Crystal record: LiScSTe (Pmm2)

The formula and the starting structure were drawn at random, so another structure may well be more stable.

GPAW relaxed the cell in PBEsol, with GPAW's PBE PAW data sets, plane waves to 450 eV, Gaussian smearing of 0.02 eV. That geometry also served for the hybrid r2SCAN0 (VASP). A copy was also relaxed with the machine-learned potential PET-OMat-S and revTPSS (VASP).

Computing times, on virtual CPUs of a shared server
Method | k-points | One run
PBEsol (GPAW) | 7×6×7 | 57 s on 2 CPUs
revTPSS (VASP) | 7×6×7 | not given
r2SCAN0 (VASP) | 4×3×4 | not given
PET-OMat-S | n/a | under 1 s on 1 CPU
One run is the wall time to compute the 4-atom cell from scratch, at fixed geometry with those k-points, plus any analysis of its bands, orbitals and charges, which differs between methods.

The r2SCAN0 k-mesh misses a band edge, which was reached by a step of 0.30 eV along the PBEsol bands. Spin-orbit coupling is left out of the properties listed below, though the crystal holds Te. The formation energy's elemental references include the S8 molecule.

Orthorhombic, Pmm2 (No. 25), with a = 4.174 Å, b = 4.967 Å, c = 4.182 Å
Li 1a (0, 0, 0.599)
S 1c (1/2, 0, 0.311)
Sc 1d (1/2, 1/2, 0.349)
Te 1b (0, 1/2, 0.848)

Li has 2 S at 2.41 and 2 Te at 2.69 Å; Sc has 2 S at 2.49 and 4 Te at 2.95 to 2.96 Å.

Property | PBEsol | r2SCAN0 | PET-OMat-S | revTPSS
Band gap (eV) | 0.00 | 1.52 | n/a | 0.00
Formation energy (eV/atom) | −1.334 | n/a | −1.323 | −1.384
Volume per atom (Å³) | 21.68 | n/a | 22.72 | 22.32
Bulk modulus (GPa) | 55 | n/a | 50 | n/a
Highest TO phonon at Γ (cm⁻¹) | 414 | n/a | 390 | n/a

It has no band gap in PBEsol.

At 0 K, PBEsol finds no imaginary vibration at the zone centre, though PET-OMat-S finds it unstable, with imaginary vibration in a supercell of 32 atoms (down to 58i cm⁻¹).